Relaxed structures: Im-3m Na(110) on I4/mcm W5Si3(110)

8 cells of Na(110) on 3 of W5Si3(110), with [1-1-1] along [1-1-1]; the film is strained by +2.0% and −0.7% in the plane and −0.2% along its normal. The learned potential PET-MAD placed the film on the substrate, for up to three pairs of terminations. DFT then relaxed up to 6 Å on each side of the interface, with the rest of the substrate held and the rest of the film rigid, and the same atoms of each slab alone.

The interface (Na32Si36W60), relaxed in r2SCAN+rVV10:
128
Lattice="-2.4627 6.785 0 -12.3133 -6.785 0 0 0 38.4" pbc="T T F"
Si -13.544 0.001 7.194
Si -8.618 0.001 7.194
Si -3.693 0.001 7.194
Si -9.846 -3.393 8.141
Si -7.383 3.392 8.141
Si -2.458 3.392 8.141
W -12.283 -4.771 8.249
W -12.348 -2.015 8.25
W -7.423 -2.015 8.25
W -9.821 2.014 8.249
W -4.895 2.014 8.249
W -4.96 4.77 8.25
W -9.943 -1.022 9.133
W -5.018 -1.022 9.133
W -12.217 1.022 9.133
W -7.291 1.022 9.133
W -2.366 1.022 9.133
W -2.555 5.763 9.133
Si -12.294 -5.688 10.544
Si -12.328 -1.095 10.543
Si -7.403 -1.095 10.543
Si -2.478 -1.095 10.543
Si -9.831 1.097 10.544
Si -4.906 1.097 10.544
W -13.547 -3.381 10.559
W -11.074 -3.403 10.555
W -8.622 -3.381 10.559
W -8.612 3.382 10.555
W -6.159 3.404 10.559
W -3.686 3.382 10.555
W -9.848 -1.002 11.886
W -4.922 -1.002 11.886
W -12.313 1.002 11.885
W -7.388 1.002 11.885
W -2.463 1.002 11.885
W -2.46 5.783 11.886
Si -9.851 -3.393 12.806
Si -7.388 3.393 12.806
Si -2.463 3.392 12.806
W -12.313 -4.756 12.918
W -12.313 -2.029 12.918
W -7.388 -2.029 12.918
W -9.851 2.029 12.918
W -4.925 2.029 12.918
W -4.925 4.756 12.918
Si -13.545 0 13.922
Si -11.082 0 13.922
Si -8.619 0 13.922
Si -6.157 0 13.922
Si -3.694 0 13.922
Si -1.231 0 13.922
W -9.851 -4.756 14.926
W -9.851 -2.029 14.926
W -4.925 -2.029 14.926
W -7.388 2.029 14.926
W -2.463 2.029 14.926
W -2.463 4.756 14.926
Si -12.315 -3.393 15.022
Si -7.385 -3.392 15.03
Si -4.927 3.392 15.031
W -12.327 -5.764 15.965
W -12.3 -1.023 15.965
W -7.375 -1.018 15.974
W -2.455 -1.022 15.974
W -9.858 1.021 15.976
W -4.939 1.02 15.973
W -13.535 -3.399 17.303
W -11.091 -3.385 17.299
W -8.609 -3.397 17.311
W -6.164 -3.394 17.315
Si -9.843 -1.09 17.308
Si -4.936 -1.093 17.311
Si -12.314 1.088 17.292
Si -7.382 1.096 17.313
Si -2.469 1.09 17.307
W -6.148 3.393 17.317
W -3.704 3.396 17.314
Si -2.462 5.69 17.292
W -12.272 -5.812 18.725
W -12.358 -0.98 18.735
W -7.43 -0.98 18.743
W -2.513 -0.983 18.749
W -4.878 0.986 18.742
W -9.81 0.979 18.761
W -9.797 -4.719 19.546
W -4.968 -2.051 19.592
W -9.944 -2.043 19.582
W -7.343 2.048 19.597
W -2.371 2.057 19.579
W -2.499 4.738 19.56
Si -12.301 -3.409 19.669
Si -7.384 -3.373 19.692
Si -4.92 3.379 19.703
Si -11.161 0.034 20.725
Si -6.15 -0.001 20.71
Si -1.191 -0.028 20.702
Na -8.687 -0.57 22.028
Na -3.622 0.612 22.044
Na -11.514 -5.344 22.121
Na -12.784 -1.898 22.181
Na -8.216 -4.325 22.39
Na -4.003 4.361 22.423
Na -5.629 -2.004 22.781
Na -6.638 1.989 22.788
Na -11.471 -0.024 25.156
Na -10.336 -3.407 25.344
Na -1.69 3.021 25.269
Na -2.86 6.476 25.285
Na -7.755 -0.288 25.523
Na -4.109 -0.16 25.53
Na -9.056 3.066 25.634
Na -5.334 3.268 25.654
Na -11.488 -5.308 28.392
Na -12.719 -1.915 28.392
Na -9.025 -1.915 28.392
Na -5.331 -1.915 28.392
Na -10.257 1.477 28.392
Na -6.563 1.477 28.392
Na -2.869 1.477 28.392
Na -4.1 4.87 28.392
Na -10.256 -3.607 31.34
Na -6.562 -3.607 31.34
Na -11.488 -0.215 31.34
Na -7.794 -0.215 31.34
Na -4.1 -0.215 31.34
Na -0.406 -0.215 31.34
Na -5.331 3.178 31.34
Na -1.637 3.178 31.34

The strained slab of Im-3m Na(110) alone (Na32), relaxed in r2SCAN+rVV10:
32
Lattice="-2.4627 6.785 0 -12.3133 -6.785 0 0 0 22.4" pbc="T T F"
Na -11.543 -5.282 6.826
Na -12.735 -1.882 6.843
Na -9.058 -1.865 6.822
Na -5.342 -1.91 6.796
Na -10.312 1.523 6.801
Na -6.609 1.465 6.796
Na -2.898 1.484 6.844
Na -4.115 4.888 6.797
Na -10.275 -3.599 9.713
Na -6.574 -3.609 9.705
Na -11.499 -0.202 9.718
Na -7.802 -0.215 9.721
Na -4.108 -0.246 9.719
Na -0.423 -0.217 9.713
Na -5.321 3.153 9.701
Na -1.642 3.173 9.722
Na -11.479 -5.316 12.656
Na -12.71 -1.923 12.656
Na -9.016 -1.923 12.656
Na -5.322 -1.923 12.656
Na -10.248 1.469 12.656
Na -6.554 1.469 12.656
Na -2.86 1.469 12.656
Na -4.091 4.862 12.656
Na -10.247 -3.615 15.604
Na -11.479 -0.223 15.604
Na -7.785 -0.223 15.604
Na -4.091 -0.223 15.604
Na -9.016 3.17 15.604
Na -5.322 3.17 15.604
Na -1.628 3.17 15.604
Na -2.86 6.562 15.604

The interface (Na32Si36W60), relaxed in r2SCAN+rVV10:
128
Lattice="-2.4627 6.785 0 -12.3133 -6.785 0 0 0 38.4" pbc="T T F"
Si -13.549 0.006 7.249
Si -8.623 0.006 7.249
Si -3.698 0.006 7.249
Si -11.088 0.001 7.255
Si -6.163 0.001 7.255
Si -1.238 0.001 7.255
Si -9.853 -3.392 8.349
Si -7.391 3.393 8.349
Si -2.465 3.393 8.349
W -12.312 -4.757 8.361
W -12.317 -2.023 8.362
W -7.392 -2.023 8.362
W -9.85 2.028 8.361
W -4.924 2.028 8.361
W -4.929 4.762 8.362
W -9.85 -1.05 9.307
W -4.925 -1.05 9.307
W -12.313 1.05 9.307
W -7.388 1.05 9.307
W -2.463 1.05 9.307
W -2.462 5.735 9.307
Si -12.313 -5.689 10.692
W -13.543 -3.392 10.737
W -11.082 -3.392 10.738
W -8.618 -3.392 10.737
W -6.157 -3.392 10.738
Si -12.31 -1.097 10.692
Si -7.385 -1.097 10.692
Si -2.459 -1.097 10.692
Si -9.85 1.096 10.692
Si -4.925 1.096 10.692
W -6.155 3.393 10.737
W -3.695 3.393 10.738
W -9.848 -1.001 12.059
W -4.923 -1.001 12.059
W -12.313 0.999 12.059
W -7.387 0.999 12.059
W -2.462 0.999 12.059
W -2.46 5.784 12.059
Si -9.851 -3.393 12.977
Si -7.388 3.393 12.977
Si -2.463 3.392 12.977
W -12.313 -4.756 13.089
W -12.313 -2.029 13.089
W -7.388 -2.029 13.089
W -9.851 2.029 13.089
W -4.925 2.029 13.089
W -4.925 4.756 13.089
Si -13.545 0 14.093
Si -11.082 0 14.093
Si -8.619 0 14.093
Si -6.157 0 14.093
Si -3.694 0 14.093
Si -1.231 0 14.093
W -9.849 -4.752 15.105
W -9.85 -2.032 15.104
W -4.93 -2.03 15.098
W -7.382 2.03 15.113
W -2.457 2.03 15.101
W -2.468 4.755 15.11
Si -12.319 -3.389 15.191
Si -7.381 -3.397 15.191
Si -4.926 3.393 15.189
W -12.32 -5.774 16.155
W -12.306 -1.008 16.161
W -7.381 -1.012 16.155
W -2.458 -1.006 16.161
W -9.857 1.006 16.161
W -4.929 1.006 16.16
W -13.537 -3.387 17.479
W -11.09 -3.394 17.466
W -8.61 -3.391 17.468
Si -9.86 -1.098 17.468
Si -4.903 -1.112 17.467
Si -12.302 1.097 17.467
Si -7.402 1.095 17.472
Si -2.486 1.109 17.469
W -8.626 3.384 17.479
W -6.148 3.389 17.468
W -3.701 3.397 17.467
Si -2.447 5.687 17.471
W -12.334 -5.779 18.847
W -7.365 -1.008 18.848
W -12.312 -0.976 18.912
W -2.428 -0.975 18.891
W -9.849 0.975 18.916
W -4.96 0.974 18.881
W -9.848 -4.698 19.701
W -9.852 -2.086 19.703
W -4.955 -2.059 19.729
W -7.369 2.133 19.699
W -2.425 2.07 19.725
W -2.479 4.662 19.703
Si -12.279 -3.387 19.91
Si -7.417 -3.398 19.913
Si -4.921 3.387 19.867
Na -12.124 -6.223 21.855
Na -7.636 -0.513 21.851
Na -11.114 -0.018 21.909
Na -4.753 1.233 22.006
Na -2.585 -1.359 22.05
Na -9.813 -3.394 22.626
Na -8.25 3.218 22.569
Na -1.552 3.637 22.566
Na -2.464 1.517 25.24
Na -12.105 -1.644 25.341
Na -4.822 -1.461 25.264
Na -9.93 1.648 25.33
Na -6.218 1.845 25.341
Na -11.157 -5.167 25.367
Na -8.419 -1.611 25.371
Na -3.513 5.012 25.368
Na -13.492 -3.367 28.287
Na -9.798 -3.367 28.287
Na -14.723 0.026 28.287
Na -11.029 0.025 28.287
Na -7.335 0.025 28.287
Na -3.641 0.025 28.287
Na -8.566 3.418 28.287
Na -4.872 3.418 28.287
Na -11.029 -5.059 31.235
Na -12.26 -1.667 31.235
Na -8.566 -1.667 31.235
Na -4.872 -1.667 31.235
Na -9.798 1.726 31.235
Na -6.104 1.726 31.235
Na -2.41 1.726 31.235
Na -3.641 5.118 31.235

The interface (Na32Si36W60), relaxed in r2SCAN+rVV10:
128
Lattice="-2.4627 6.785 0 -12.3133 -6.785 0 0 0 38.4" pbc="T T F"
Si -9.852 -3.392 7.482
Si -7.389 3.393 7.482
Si -2.464 3.393 7.482
W -12.311 -4.657 7.725
W -12.313 -2.126 7.725
W -7.387 -2.126 7.725
W -9.848 2.128 7.725
W -4.923 2.128 7.725
W -4.925 4.659 7.725
W -9.847 -1.079 8.56
W -4.922 -1.079 8.56
W -12.31 1.084 8.563
W -7.385 1.084 8.563
W -2.459 1.084 8.563
W -2.459 5.706 8.56
Si -12.314 -5.713 9.943
W -11.069 -3.393 9.929
W -8.627 -3.391 9.927
Si -12.309 -1.071 9.94
Si -7.384 -1.071 9.94
Si -2.458 -1.071 9.94
Si -9.851 1.072 9.943
Si -4.926 1.072 9.943
W -8.607 3.391 9.929
W -6.165 3.394 9.927
W -3.681 3.391 9.929
W -1.239 3.394 9.927
W -9.848 -1.014 11.262
W -4.923 -1.014 11.262
W -12.311 1.014 11.262
W -7.386 1.014 11.262
W -2.461 1.014 11.262
W -2.46 5.771 11.262
Si -9.851 -3.393 12.207
Si -7.388 3.392 12.207
Si -2.463 3.392 12.207
W -12.312 -4.752 12.302
W -12.313 -2.031 12.301
W -7.388 -2.031 12.301
W -9.85 2.033 12.302
W -4.924 2.033 12.302
W -4.925 4.754 12.301
Si -13.545 0 13.306
Si -11.082 0 13.306
Si -8.619 0 13.306
Si -6.157 0 13.306
Si -3.694 0 13.306
Si -1.231 0 13.306
W -9.851 -4.756 14.31
W -9.851 -2.029 14.31
W -4.925 -2.029 14.31
W -7.388 2.029 14.31
W -2.463 2.029 14.31
W -2.463 4.756 14.31
Si -12.313 -3.393 14.422
Si -7.388 -3.393 14.422
Si -4.925 3.392 14.422
W -12.33 -5.794 15.339
W -12.297 -0.991 15.339
W -7.375 -0.99 15.342
W -2.448 -0.991 15.348
W -9.865 0.991 15.348
W -4.938 0.99 15.341
W -13.533 -3.383 16.705
W -11.093 -3.402 16.705
W -8.608 -3.385 16.696
Si -9.844 -1.115 16.705
Si -4.926 -1.116 16.702
Si -12.31 1.116 16.702
Si -7.387 1.116 16.702
Si -2.469 1.115 16.705
W -8.631 3.384 16.697
W -6.145 3.401 16.696
W -3.705 3.385 16.694
Si -2.465 5.669 16.702
W -12.344 -5.751 18.043
W -12.281 -1.034 18.044
W -7.373 -1.022 18.057
W -2.428 -1.021 18.074
W -9.885 1.022 18.074
W -4.94 1.022 18.057
W -9.813 -4.719 19.046
W -9.868 -2.065 19.05
W -4.938 -2.069 19.036
W -7.373 2.07 19.038
W -2.446 2.064 19.048
W -2.5 4.719 19.044
Si -12.312 -3.394 19.09
Si -7.382 -3.375 19.068
Si -4.93 3.375 19.065
Si -13.545 0 20.036
Si -8.61 0.016 20.138
Si -6.156 -0.001 20.103
Si -3.702 -0.016 20.142
Si -11.108 -0.054 20.177
Si -1.204 0.055 20.177
Na -10.172 2.137 21.803
Na -4.606 4.635 21.789
Na -11.471 -4.81 22.004
Na -13.099 -2.005 21.966
Na -5.539 -1.764 22.273
Na -9.49 -1.686 22.3
Na -6.774 1.726 22.297
Na -2.798 1.686 22.305
Na -0.542 -0.131 24.845
Na -11.62 -0.004 24.881
Na -7.909 -0.112 25.143
Na -4.226 -0.055 25.122
Na -6.686 -3.507 25.159
Na -10.389 -3.448 25.197
Na -1.67 3.329 25.196
Na -5.39 3.358 25.153
Na -11.569 -5.176 28.034
Na -12.8 -1.784 28.034
Na -9.107 -1.784 28.034
Na -5.412 -1.784 28.034
Na -10.338 1.609 28.034
Na -6.644 1.609 28.034
Na -2.95 1.609 28.034
Na -4.181 5.001 28.034
Na -10.338 -3.476 30.983
Na -6.644 -3.476 30.983
Na -11.569 -0.083 30.983
Na -7.875 -0.083 30.983
Na -4.181 -0.083 30.983
Na -0.487 -0.083 30.983
Na -5.412 3.309 30.983
Na -1.718 3.309 30.983
